Relaxed structures from a DFT study of an adatom of Ti on free-standing monolayer 2H-WTe2

They can include metastable forms and reference structures, such as a clean host or a free molecule. Learned potentials proposed many of the starting structures, and made any amorphous part.

A slab (Te72TiW36, charge +2, net moment 2 μB), relaxed in r2SCAN+rVV10:
109
Lattice="21.2283 0 0 -10.6142 18.3843 0 0 0 20" pbc="T T F"
Te 3.547 2.048 7.384
Te 7.077 2.049 7.382
Te 10.614 2.047 7.364
Te 14.152 2.049 7.382
Te 17.682 2.049 7.383
Te -1.777 5.103 7.39
Te 1.778 5.103 7.39
Te 5.313 5.104 7.38
Te 8.848 5.108 7.364
Te 12.381 5.108 7.364
Te 15.916 5.105 7.38
Te -3.542 8.171 7.368
Te 0.001 8.161 7.38
Te 3.543 8.17 7.368
Te 7.08 8.168 7.365
Te 10.615 8.167 7.363
Te 14.149 8.169 7.366
Te -5.31 11.232 7.367
Te -1.77 11.235 7.367
Te 1.771 11.235 7.366
Te 5.311 11.232 7.366
Te 8.851 11.231 7.382
Te 12.379 11.231 7.381
Te -7.085 14.294 7.39
Te -3.547 14.305 7.382
Te 0.001 14.302 7.365
Te 3.548 14.305 7.381
Te 7.086 14.294 7.389
Te 10.615 14.289 7.383
Te -5.307 17.373 7.389
Te -1.768 17.368 7.368
Te 1.768 17.368 7.367
Te 5.308 17.374 7.388
Te 0 2.045 7.455
Te -8.843 17.362 7.457
Te 8.844 17.362 7.457
W 3.579 0.039 9.215
W 7.087 0.003 9.181
W 10.615 0.007 9.169
W 14.142 0.003 9.18
W 17.65 0.04 9.214
W 1.822 3.079 9.215
W 5.307 3.065 9.193
W 8.853 3.071 9.172
W 12.376 3.072 9.171
W 15.923 3.065 9.192
W 19.407 3.079 9.215
W 0.001 6.115 9.189
W 3.548 6.137 9.181
W 7.086 6.129 9.172
W 10.615 6.129 9.168
W 14.144 6.129 9.172
W 17.681 6.137 9.18
W -1.774 9.192 9.17
W 1.776 9.193 9.17
W 5.313 9.191 9.169
W 8.85 9.181 9.172
W 12.38 9.182 9.172
W 15.917 9.191 9.169
W 7.073 12.244 9.18
W 14.156 12.244 9.181
W -3.542 12.251 9.17
W 0.001 12.258 9.166
W 3.544 12.25 9.169
W 10.615 12.257 9.193
W -5.32 15.329 9.189
W -1.765 15.326 9.17
W 1.766 15.327 9.17
W 5.322 15.329 9.188
W 8.86 15.265 9.215
W 12.369 15.266 9.215
W 0 0.002 9.258
Te 7.098 2.049 10.979
Te 10.615 2.046 10.974
Te 0 2.14 10.968
Te 3.577 2.065 11.03
Te 14.131 2.05 10.978
Te 17.652 2.066 11.03
Te -1.79 5.149 10.997
Te 1.791 5.149 10.997
Te 5.324 5.122 10.981
Te 8.852 5.11 10.974
Te 12.377 5.111 10.975
Te 15.905 5.123 10.98
Te -3.544 8.184 10.976
Te 0.001 8.182 10.971
Te 3.545 8.184 10.976
Te 7.079 8.169 10.973
Te 10.615 8.162 10.976
Te 14.15 8.169 10.973
Te -5.299 11.223 10.977
Te -1.766 11.237 10.969
Te 1.768 11.237 10.969
Te 5.301 11.223 10.977
Te 8.841 11.212 10.979
Te 12.389 11.212 10.979
Te -7.051 14.26 10.997
Te -3.53 14.295 10.97
Te 0.001 14.298 10.97
Te 3.531 14.295 10.969
Te 7.052 14.26 10.997
Te 10.614 14.254 11.031
Te -8.762 17.315 10.965
Te 8.762 17.315 10.965
Te -5.261 17.361 10.999
Te -1.755 17.363 10.976
Te 1.756 17.363 10.976
Te 5.261 17.361 10.998
Ti 0 -0.001 12.637

A slab (Te72TiW36, charge +2), relaxed in r2SCAN+rVV10:
109
Lattice="21.2283 0 0 -10.6142 18.3843 0 0 0 20" pbc="T T F"
Te 0.005 2.044 7.419
Te 3.548 2.035 7.437
Te 7.08 2.038 7.421
Te 10.615 2.043 7.442
Te 14.15 2.04 7.423
Te 17.685 2.042 7.425
Te -1.766 5.106 7.438
Te 1.774 5.103 7.433
Te 12.382 5.118 7.436
Te 15.914 5.117 7.449
Te 7.066 8.188 7.412
Te 10.613 8.192 7.441
Te 14.172 8.182 7.414
Te -1.762 11.239 7.447
Te 1.771 11.238 7.439
Te 10.615 14.248 7.351
Te -7.061 14.293 7.408
Te 7.058 14.283 7.403
Te -8.844 17.35 7.432
Te -5.294 17.356 7.447
Te -1.761 17.359 7.438
Te 1.766 17.357 7.429
Te 5.294 17.361 7.426
Te 8.84 17.372 7.416
Te 5.319 5.112 7.451
Te 8.848 5.121 7.453
Te -3.537 8.182 7.455
Te 0.003 8.175 7.453
Te 3.55 8.184 7.478
Te -5.32 11.246 7.49
Te 5.323 11.24 7.469
Te -3.536 14.298 7.461
Te 0.002 14.298 7.46
Te 3.548 14.294 7.478
Te 8.939 11.314 7.702
Te 12.296 11.297 7.673
W -0.003 0.019 9.224
W 7.093 0.009 9.24
W 14.14 0.001 9.234
W 19.465 3.048 9.231
W 1.767 3.052 9.235
W 5.325 3.051 9.237
W 8.829 3.061 9.236
W 12.398 3.072 9.232
W 15.915 3.054 9.23
W -3.529 6.13 9.241
W 0.009 6.117 9.242
W 3.533 6.112 9.246
W 7.084 6.174 9.248
W 10.628 6.152 9.246
W 14.134 6.164 9.242
W 12.336 15.237 9.184
W -5.343 15.311 9.249
W 5.363 15.34 9.243
W 8.888 15.274 9.164
W -7.062 18.374 9.234
W 0.009 18.379 9.239
W 7.049 18.381 9.221
W 8.81 9.071 9.277
W 12.422 9.078 9.271
W -1.768 9.203 9.254
W 1.762 9.215 9.255
W 5.355 9.196 9.272
W 15.902 9.173 9.267
W 0.01 12.247 9.255
W 3.529 12.228 9.263
W -7.052 12.348 9.301
W -3.514 12.257 9.263
W 7.011 12.34 9.3
W -1.774 15.331 9.254
W 1.77 15.338 9.253
W 10.661 12.669 9.55
Te 0.002 2.046 11.045
Te 3.546 2.042 11.032
Te 10.617 2.047 11.028
Te 14.152 2.042 11.039
Te 17.684 2.044 11.028
Te -1.766 5.094 11.037
Te 1.77 5.093 11.047
Te 5.317 5.101 11.034
Te 8.849 5.106 11.03
Te 12.386 5.103 11.042
Te 15.916 5.103 11.025
Te 0.002 8.163 11.047
Te 3.537 8.168 11.038
Te 8.777 11.193 11.044
Te 0.004 14.302 11.049
Te 3.564 14.308 11.032
Te -8.85 17.377 11.046
Te -5.288 17.366 11.039
Te 5.29 17.374 11.043
Te 8.834 17.402 11.036
Te 7.081 2.041 11.053
Te 7.052 8.146 11.119
Te 14.187 8.139 11.106
Te -3.526 8.165 11.053
Te 10.617 8.154 11.095
Te -5.281 11.242 11.064
Te -1.754 11.235 11.067
Te 1.763 11.236 11.076
Te 5.285 11.239 11.089
Te 12.472 11.161 11.063
Te -7.141 14.345 11.095
Te -3.549 14.308 11.054
Te 7.151 14.352 11.082
Ti 10.58 15.267 11.13
Te -1.759 17.372 11.051
Te 1.769 17.371 11.054
Te 10.651 13.263 12.649

A slab (Te72TiW36, charge +2, net moment 2 μB), relaxed in r2SCAN+rVV10:
109
Lattice="21.2283 0 0 -10.6142 18.3843 0 0 0 20" pbc="T T F"
Te 0 2.041 7.415
Te 3.546 2.041 7.421
Te 7.079 2.041 7.415
Te 10.614 2.04 7.418
Te 14.15 2.041 7.415
Te 17.682 2.041 7.42
Te -1.771 5.108 7.428
Te 1.772 5.108 7.428
Te 5.313 5.113 7.425
Te 8.848 5.114 7.435
Te 12.381 5.114 7.435
Te 15.915 5.113 7.424
Te 0 8.174 7.432
Te 7.073 8.187 7.426
Te 10.614 8.178 7.413
Te 14.155 8.187 7.426
Te -1.771 11.24 7.437
Te 1.772 11.24 7.437
Te -7.069 14.283 7.411
Te 0 14.299 7.443
Te 7.07 14.283 7.411
Te 10.614 14.256 7.35
Te -8.843 17.362 7.417
Te -5.3 17.357 7.425
Te -1.765 17.359 7.425
Te 1.766 17.359 7.425
Te 5.301 17.357 7.424
Te 8.843 17.363 7.417
Te -3.544 8.183 7.451
Te 3.544 8.183 7.451
Te -5.324 11.246 7.457
Te 5.325 11.245 7.458
Te -3.542 14.298 7.451
Te 3.543 14.298 7.452
Te 8.941 11.306 7.664
Te 12.288 11.306 7.664
W 0 0.011 9.222
W 7.082 0.002 9.225
W 10.614 0.002 9.226
W 14.147 0.002 9.225
W 1.766 3.052 9.223
W 5.316 3.064 9.222
W 8.844 3.057 9.222
W 12.384 3.057 9.222
W 15.913 3.064 9.222
W 19.462 3.052 9.223
W 0 6.126 9.229
W 3.544 6.121 9.231
W 7.073 6.145 9.232
W 14.156 6.145 9.232
W 17.685 6.121 9.231
W 10.614 6.155 9.234
W -1.759 9.2 9.24
W 1.76 9.2 9.24
W 3.538 12.25 9.249
W -3.537 12.25 9.249
W 0 12.253 9.242
W -5.343 15.322 9.235
W -1.771 15.33 9.241
W 1.771 15.33 9.241
W 5.344 15.322 9.235
W 8.911 15.274 9.171
W 12.317 15.273 9.171
W -7.059 18.381 9.219
W 7.058 18.382 9.219
W 8.852 9.09 9.265
W 12.377 9.091 9.265
W 5.326 9.2 9.255
W 15.903 9.2 9.255
W -7.033 12.32 9.293
W 7.033 12.32 9.293
W 10.615 12.613 9.53
Te 0 2.05 11.035
Te 3.548 2.049 11.021
Te 7.079 2.043 11.029
Te 10.614 2.043 11.027
Te 14.149 2.043 11.028
Te 17.68 2.05 11.021
Te -1.77 5.1 11.027
Te 1.77 5.1 11.027
Te 5.311 5.101 11.029
Te 8.845 5.099 11.02
Te 12.383 5.1 11.02
Te 15.917 5.101 11.029
Te -3.531 8.167 11.033
Te 0 8.164 11.041
Te 3.532 8.167 11.034
Te -1.762 11.236 11.049
Te 1.763 11.236 11.049
Te -3.554 14.308 11.036
Te 0 14.303 11.039
Te 3.555 14.308 11.036
Te -8.836 17.396 11.039
Te -5.291 17.367 11.03
Te -1.765 17.372 11.035
Te 1.766 17.372 11.035
Te 5.292 17.367 11.031
Te 8.836 17.397 11.039
Te 7.056 8.144 11.075
Te 10.615 8.139 11.1
Te 14.173 8.144 11.075
Te -5.282 11.24 11.075
Te 5.283 11.24 11.075
Te 8.771 11.176 11.053
Te 12.459 11.175 11.053
Te -7.146 14.342 11.065
Te 7.147 14.342 11.065
Ti 10.613 15.286 11.154
Te 10.615 13.268 12.65

A slab (Te72TiW36), relaxed in r2SCAN+rVV10:
109
Lattice="21.2283 0 0 -10.6142 18.3843 0 0 0 20" pbc="T T F"
Te -8.848 17.393 7.343
Te 8.85 17.392 7.343
Te 0.001 2.048 7.369
Te 3.547 2.042 7.387
Te 7.08 2.044 7.375
Te 10.616 2.045 7.367
Te 14.151 2.045 7.376
Te 17.684 2.042 7.388
Te -1.77 5.11 7.387
Te 1.772 5.11 7.387
Te 5.313 5.116 7.37
Te 8.848 5.118 7.394
Te 12.383 5.119 7.394
Te 15.918 5.117 7.371
Te -3.544 8.179 7.407
Te 0.001 8.172 7.38
Te 3.547 8.179 7.407
Te 7.084 8.193 7.397
Te 10.616 8.184 7.375
Te 14.146 8.194 7.398
Te -5.32 11.235 7.388
Te -1.769 11.235 7.394
Te 1.772 11.235 7.393
Te 5.322 11.235 7.388
Te -7.06 14.263 7.365
Te -3.542 14.292 7.404
Te 0.001 14.298 7.381
Te 3.545 14.292 7.403
Te 7.062 14.263 7.366
Te 10.615 14.284 7.36
Te -5.309 17.358 7.366
Te -1.768 17.358 7.385
Te 1.771 17.359 7.386
Te 5.312 17.358 7.367
Te 8.935 11.308 7.575
Te 12.296 11.309 7.575
W 8.871 15.344 9.105
W 12.361 15.342 9.104
W 0 0.02 9.172
W 7.066 -0.001 9.174
W 10.616 0.013 9.176
W 14.166 0 9.174
W -1.758 3.057 9.179
W 1.76 3.057 9.178
W 5.319 3.08 9.174
W 8.853 3.056 9.175
W 12.378 3.056 9.175
W 15.911 3.08 9.175
W 0.001 6.135 9.184
W 3.55 6.116 9.184
W 7.061 6.135 9.184
W 14.169 6.135 9.185
W 17.681 6.116 9.185
W 10.616 6.157 9.189
W 8.866 9.132 9.216
W 12.365 9.133 9.216
W -5.316 9.214 9.204
W -1.753 9.191 9.191
W 1.756 9.191 9.19
W 5.318 9.214 9.204
W -3.549 12.236 9.193
W 3.552 12.236 9.193
W -7.022 12.269 9.232
W 0.002 12.266 9.188
W 7.025 12.269 9.232
W -5.335 15.335 9.176
W -1.76 15.316 9.187
W 1.763 15.316 9.187
W 5.337 15.335 9.176
W -7.067 18.367 9.169
W 7.071 18.367 9.17
W 10.615 12.511 9.449
Te 0.001 2.049 10.989
Te 3.55 2.044 10.96
Te 7.08 2.042 10.973
Te 10.616 2.044 10.983
Te 14.151 2.043 10.973
Te 17.681 2.044 10.961
Te -1.768 5.103 10.977
Te 1.771 5.103 10.977
Te 5.311 5.105 10.99
Te 8.845 5.104 10.969
Te 12.386 5.104 10.97
Te 15.92 5.105 10.991
Te -3.533 8.167 10.98
Te 0.001 8.166 10.997
Te 3.536 8.167 10.979
Te 7.065 8.156 11.006
Te 10.615 8.152 11.041
Te 14.166 8.157 11.006
Te -5.281 11.234 11.033
Te -1.762 11.236 10.987
Te 1.765 11.236 10.987
Te 5.284 11.234 11.032
Te 8.78 11.193 11.018
Te 12.449 11.195 11.019
Te -7.145 14.33 10.978
Te -3.558 14.303 10.971
Te 0.001 14.301 10.994
Te 3.561 14.303 10.971
Te 7.147 14.33 10.978
Ti 10.618 15.28 11.032
Te -8.84 17.409 11.008
Te -5.3 17.361 10.983
Te -1.769 17.368 10.971
Te 1.772 17.368 10.972
Te 5.303 17.361 10.983
Te 8.843 17.407 11.009
Te 10.61 13.376 12.657

A slab (Te72TiW36, net moment 2 μB), relaxed in r2SCAN+rVV10:
109
Lattice="21.2283 0 0 -10.6142 18.3843 0 0 0 20" pbc="T T F"
Te 3.546 2.048 7.318
Te 7.075 2.044 7.342
Te 10.612 2.043 7.327
Te 14.149 2.045 7.343
Te 17.677 2.048 7.317
Te -1.778 5.11 7.339
Te 1.773 5.11 7.338
Te 5.308 5.105 7.341
Te 8.845 5.107 7.327
Te 12.378 5.107 7.326
Te 15.916 5.105 7.341
Te -3.542 8.173 7.327
Te -0.002 8.167 7.337
Te 3.538 8.173 7.328
Te 7.075 8.169 7.328
Te 10.612 8.166 7.326
Te 14.149 8.169 7.328
Te -5.307 11.23 7.327
Te -1.771 11.234 7.329
Te 1.766 11.234 7.328
Te 5.303 11.23 7.327
Te 8.845 11.231 7.343
Te 12.379 11.231 7.342
Te -7.077 14.29 7.338
Te -3.542 14.299 7.337
Te -0.002 14.297 7.327
Te 3.537 14.299 7.339
Te 7.072 14.29 7.338
Te 10.612 14.285 7.317
Te -5.302 17.364 7.338
Te -1.767 17.362 7.328
Te 1.763 17.362 7.328
Te 5.298 17.364 7.338
Te -0.003 2.052 7.387
Te -8.839 17.356 7.388
Te 8.834 17.356 7.391
W 3.579 0.043 9.144
W 10.612 0.001 9.127
W 17.642 0.045 9.145
W 1.826 3.078 9.144
W 5.293 3.056 9.138
W 8.851 3.069 9.128
W 12.372 3.07 9.128
W 15.932 3.056 9.139
W 19.396 3.077 9.145
W -3.543 6.141 9.132
W -0.002 6.123 9.137
W 3.538 6.139 9.131
W 7.083 6.13 9.128
W 10.612 6.127 9.127
W 14.14 6.129 9.128
W -1.775 9.193 9.128
W 1.77 9.194 9.128
W 5.307 9.19 9.127
W 8.845 9.179 9.128
W 12.378 9.18 9.128
W 15.918 9.19 9.127
W -7.067 12.246 9.132
W -3.541 12.25 9.128
W 3.535 12.248 9.128
W 7.062 12.247 9.132
W -0.002 12.255 9.126
W 10.613 12.27 9.139
W -5.313 15.321 9.136
W -1.766 15.32 9.128
W 1.761 15.321 9.128
W 5.31 15.322 9.137
W 8.86 15.255 9.145
W 12.363 15.257 9.145
W -3.529 18.378 9.131
W 3.524 18.377 9.132
W 0 0.002 9.165
Te 7.084 2.044 10.923
Te 10.612 2.042 10.927
Te 14.139 2.044 10.922
Te -0.003 2.107 10.902
Te -1.785 5.13 10.935
Te 1.78 5.129 10.935
Te 5.312 5.113 10.923
Te 8.847 5.108 10.928
Te 12.376 5.108 10.929
Te 15.911 5.114 10.923
Te -3.543 8.179 10.929
Te -0.002 8.177 10.923
Te 3.539 8.178 10.928
Te 7.074 8.169 10.927
Te 10.612 8.164 10.929
Te 14.15 8.169 10.926
Te -5.303 11.226 10.929
Te -1.769 11.235 10.925
Te 1.764 11.234 10.926
Te 5.298 11.226 10.93
Te 8.84 11.222 10.922
Te 12.384 11.223 10.923
Te -7.064 14.273 10.935
Te -3.534 14.294 10.923
Te -0.003 14.295 10.926
Te 3.529 14.294 10.922
Te 7.059 14.274 10.937
Te -8.792 17.329 10.901
Te 8.789 17.33 10.898
Te -5.282 17.361 10.936
Te -1.762 17.36 10.928
Te 1.757 17.36 10.929
Te 5.277 17.361 10.937
Te 3.556 2.053 10.967
Te 17.668 2.053 10.968
Te 10.612 14.274 10.969
Ti 21.226 -0.001 12.683

A slab (Te72TiW36, charge +1, net moment 1 μB), relaxed in r2SCAN+rVV10:
109
Lattice="21.2283 0 0 -10.6142 18.3843 0 0 0 20" pbc="T T F"
Te 10.615 14.266 7.344
Te 0.003 2.045 7.394
Te 3.547 2.039 7.415
Te 7.08 2.041 7.403
Te 10.615 2.045 7.405
Te 14.151 2.042 7.403
Te 17.685 2.041 7.411
Te -1.768 5.108 7.415
Te 1.772 5.107 7.414
Te 5.315 5.115 7.412
Te 8.847 5.119 7.425
Te 12.384 5.118 7.42
Te 15.917 5.115 7.411
Te -3.542 8.182 7.44
Te 0.002 8.173 7.417
Te 3.548 8.183 7.447
Te 7.072 8.188 7.403
Te 10.615 8.189 7.416
Te 14.161 8.186 7.403
Te -5.32 11.239 7.436
Te -1.765 11.238 7.422
Te 1.77 11.237 7.42
Te 5.324 11.238 7.433
Te -7.057 14.279 7.387
Te -3.541 14.295 7.441
Te 0.002 14.298 7.42
Te 3.546 14.294 7.446
Te 7.059 14.277 7.386
Te -8.843 17.37 7.392
Te -5.301 17.359 7.403
Te -1.765 17.359 7.415
Te 1.768 17.358 7.413
Te 5.303 17.36 7.398
Te 8.845 17.376 7.388
Te 8.938 11.315 7.646
Te 12.293 11.312 7.639
W 8.886 15.292 9.139
W 12.343 15.285 9.143
W 0.001 0.022 9.199
W 7.076 0.002 9.209
W 10.617 0.007 9.21
W 14.155 -0.001 9.208
W -1.758 3.051 9.208
W 1.76 3.053 9.209
W 5.321 3.068 9.208
W 8.843 3.059 9.208
W 12.387 3.062 9.207
W 15.913 3.068 9.206
W 0.003 6.128 9.216
W 3.543 6.114 9.218
W 17.688 6.118 9.216
W 7.072 6.155 9.218
W 10.619 6.15 9.22
W 14.156 6.151 9.216
W 8.827 9.101 9.248
W 12.405 9.103 9.246
W -1.755 9.199 9.225
W 1.756 9.202 9.226
W 5.34 9.204 9.241
W 15.898 9.199 9.238
W -3.535 12.237 9.23
W 3.541 12.231 9.231
W 0.004 12.26 9.225
W -5.345 15.335 9.215
W -1.762 15.324 9.223
W 1.763 15.326 9.223
W 5.351 15.341 9.214
W -7.057 18.369 9.202
W 7.057 18.371 9.199
W -7.023 12.314 9.268
W 7.017 12.313 9.269
W 10.624 12.616 9.511
Te 0.001 2.046 11.022
Te 3.547 2.043 10.997
Te 7.08 2.042 11.013
Te 10.616 2.047 11.01
Te 14.152 2.042 11.009
Te 17.684 2.043 10.997
Te -1.767 5.098 11.01
Te 1.77 5.098 11.013
Te 5.314 5.102 11.015
Te 8.846 5.104 11.004
Te 12.387 5.103 11.006
Te 15.918 5.103 11.013
Te -3.531 8.168 11.013
Te 0.001 8.164 11.027
Te 3.536 8.168 11.011
Te -1.758 11.236 11.031
Te 1.763 11.237 11.034
Te 8.774 11.192 11.034
Te 12.46 11.185 11.037
Te -7.143 14.341 11.039
Te -3.556 14.306 11.008
Te 0.002 14.302 11.027
Te 3.562 14.306 11.004
Te 7.148 14.343 11.037
Te -8.843 17.392 11.023
Te -5.293 17.366 11.018
Te -1.764 17.37 11.013
Te 1.769 17.37 11.014
Te 5.296 17.368 11.019
Te 8.842 17.397 11.02
Te 7.056 8.148 11.069
Te 14.177 8.147 11.064
Te 10.617 8.154 11.065
Te -5.282 11.238 11.056
Te 5.285 11.237 11.063
Ti 10.609 15.266 11.087
Te 10.622 13.308 12.656

A slab (Te72TiW36, charge +1, net moment 3 μB), relaxed in r2SCAN+rVV10:
109
Lattice="21.2283 0 0 -10.6142 18.3843 0 0 0 20" pbc="T T F"
Te 3.545 2.047 7.327
Te 7.076 2.048 7.326
Te 10.617 2.046 7.313
Te 14.157 2.046 7.327
Te 17.688 2.044 7.328
Te -1.774 5.099 7.334
Te 1.773 5.099 7.335
Te 5.311 5.104 7.326
Te 8.848 5.11 7.311
Te 12.382 5.11 7.311
Te 15.919 5.102 7.326
Te -3.54 8.169 7.313
Te 0 8.159 7.324
Te 3.54 8.169 7.314
Te 7.079 8.173 7.313
Te 10.614 8.173 7.31
Te 14.15 8.172 7.314
Te -5.308 11.234 7.312
Te -1.77 11.232 7.313
Te 1.769 11.232 7.313
Te 5.307 11.236 7.312
Te 8.849 11.24 7.326
Te 12.379 11.239 7.327
Te -7.08 14.301 7.334
Te -3.544 14.303 7.325
Te 0 14.299 7.312
Te 3.545 14.304 7.324
Te 7.085 14.302 7.336
Te 10.616 14.297 7.327
Te -5.306 17.371 7.333
Te -1.765 17.366 7.313
Te 1.771 17.365 7.313
Te 5.314 17.369 7.335
Te 0.002 2.027 7.406
Te -8.854 17.371 7.406
Te 8.861 17.371 7.407
W 7.09 0.002 9.123
W 10.617 0.004 9.113
W 14.145 -0.001 9.123
W 5.305 3.063 9.134
W 8.853 3.072 9.115
W 12.381 3.072 9.116
W 15.928 3.061 9.135
W -3.544 6.136 9.123
W 0 6.118 9.133
W 3.544 6.136 9.123
W 7.085 6.132 9.115
W 10.616 6.132 9.112
W 14.145 6.13 9.116
W -5.308 9.193 9.113
W -1.773 9.19 9.115
W 1.772 9.191 9.115
W 5.309 9.194 9.113
W 8.849 9.189 9.115
W 12.379 9.189 9.115
W -7.069 12.25 9.123
W 7.069 12.25 9.123
W -3.54 12.251 9.115
W 0 12.256 9.112
W 3.538 12.252 9.115
W 10.614 12.266 9.134
W -5.311 15.327 9.133
W -1.764 15.324 9.115
W 1.765 15.324 9.115
W 5.314 15.325 9.133
W 0.002 0 9.228
W 3.575 0.037 9.153
W 17.662 0.036 9.155
W 1.818 3.073 9.153
W 19.413 3.072 9.153
W 8.863 15.276 9.155
W 12.371 15.274 9.153
Te 7.094 2.049 10.92
Te 10.617 2.046 10.915
Te 14.139 2.047 10.92
Te 0.003 2.136 10.946
Te -1.787 5.135 10.936
Te 1.787 5.136 10.936
Te 5.32 5.119 10.92
Te 8.852 5.113 10.916
Te 12.379 5.112 10.917
Te 15.91 5.117 10.921
Te -3.543 8.179 10.919
Te 0 8.177 10.916
Te 3.543 8.18 10.918
Te 7.078 8.173 10.914
Te 10.614 8.169 10.917
Te 14.15 8.172 10.914
Te -5.3 11.227 10.92
Te -1.767 11.234 10.913
Te 1.766 11.234 10.913
Te 5.299 11.228 10.919
Te 8.841 11.224 10.92
Te 12.387 11.224 10.92
Te -7.055 14.271 10.937
Te -3.528 14.294 10.915
Te 0 14.296 10.914
Te 3.529 14.294 10.916
Te 7.059 14.27 10.936
Te -8.762 17.319 10.939
Te -5.268 17.364 10.936
Te -1.755 17.363 10.919
Te 1.76 17.362 10.919
Te 5.275 17.363 10.937
Te 3.568 2.059 10.968
Te 17.666 2.058 10.97
Te 10.616 14.27 10.971
Te 8.766 17.315 10.95
Ti 0.014 -0.002 12.69

A slab (Te72TiW36, charge +2, net moment 2 μB), relaxed in HSE06:
109
Lattice="21.1208 0 0 -10.5604 18.2912 0 0 0 20" pbc="T T F"
Te 10.56 8.126 7.35
Te 0 2.034 7.446
Te 3.528 2.038 7.372
Te 7.04 2.038 7.368
Te 10.561 2.036 7.352
Te 14.081 2.038 7.37
Te 17.592 2.037 7.374
Te -1.769 5.076 7.378
Te 1.768 5.077 7.377
Te 5.285 5.079 7.368
Te 8.802 5.082 7.35
Te 12.317 5.082 7.351
Te 15.836 5.078 7.369
Te -3.524 8.129 7.354
Te 0 8.119 7.368
Te 3.524 8.129 7.355
Te 7.044 8.128 7.353
Te 14.077 8.127 7.353
Te -5.283 11.174 7.353
Te -1.762 11.177 7.353
Te 1.762 11.178 7.353
Te 5.283 11.176 7.354
Te 8.805 11.176 7.369
Te 12.316 11.175 7.369
Te -7.048 14.221 7.376
Te -3.529 14.232 7.368
Te 0.001 14.229 7.352
Te 3.53 14.233 7.369
Te 7.05 14.222 7.379
Te 10.561 14.217 7.372
Te -8.798 17.274 7.446
Te -5.279 17.285 7.375
Te -1.758 17.279 7.354
Te 1.76 17.279 7.355
Te 5.282 17.286 7.379
Te 8.8 17.275 7.447
W 0.001 0.001 9.245
W 3.562 0.037 9.199
W 7.052 0.002 9.164
W 10.561 0.005 9.153
W 14.069 0.002 9.166
W 17.562 0.038 9.203
W 5.28 3.049 9.177
W 15.841 3.049 9.178
W 1.812 3.064 9.2
W 8.807 3.056 9.155
W 12.313 3.056 9.156
W 19.309 3.064 9.202
W 0 6.083 9.174
W 3.528 6.106 9.165
W 7.049 6.099 9.155
W 10.56 6.098 9.152
W 14.071 6.098 9.156
W 17.591 6.107 9.166
W -1.767 9.145 9.154
W 1.766 9.146 9.154
W 5.284 9.145 9.153
W 8.804 9.136 9.156
W 12.316 9.136 9.156
W 15.837 9.144 9.153
W -7.035 12.182 9.165
W -3.525 12.188 9.154
W 0 12.195 9.15
W 3.524 12.188 9.155
W 7.035 12.183 9.166
W 10.56 12.196 9.178
W -1.756 15.249 9.154
W 1.756 15.249 9.155
W 8.815 15.19 9.202
W 12.309 15.188 9.201
W -5.293 15.251 9.173
W 5.294 15.251 9.175
Te -8.715 17.227 10.948
Te 7.062 2.038 10.96
Te 10.56 2.035 10.955
Te 14.058 2.039 10.962
Te 0.001 2.129 10.95
Te 3.56 2.055 11.011
Te 17.561 2.056 11.013
Te -1.782 5.124 10.98
Te 1.782 5.123 10.98
Te 5.296 5.097 10.961
Te 8.807 5.085 10.956
Te 12.313 5.085 10.956
Te 15.824 5.097 10.962
Te -3.527 8.143 10.959
Te 0 8.14 10.952
Te 3.527 8.143 10.958
Te 7.042 8.128 10.954
Te 10.56 8.121 10.957
Te 14.078 8.128 10.954
Te -5.272 11.166 10.959
Te -1.758 11.179 10.95
Te 1.758 11.18 10.951
Te 5.272 11.166 10.96
Te 8.795 11.156 10.961
Te 12.326 11.155 10.961
Te -7.013 14.186 10.98
Te -3.511 14.221 10.951
Te 0 14.224 10.951
Te 3.511 14.222 10.952
Te 7.016 14.187 10.981
Te 10.562 14.181 11.013
Te 8.719 17.227 10.952
Te -5.232 17.272 10.98
Te -1.745 17.274 10.958
Te 1.745 17.274 10.959
Te 5.234 17.273 10.982
Ti 0.007 0 12.65
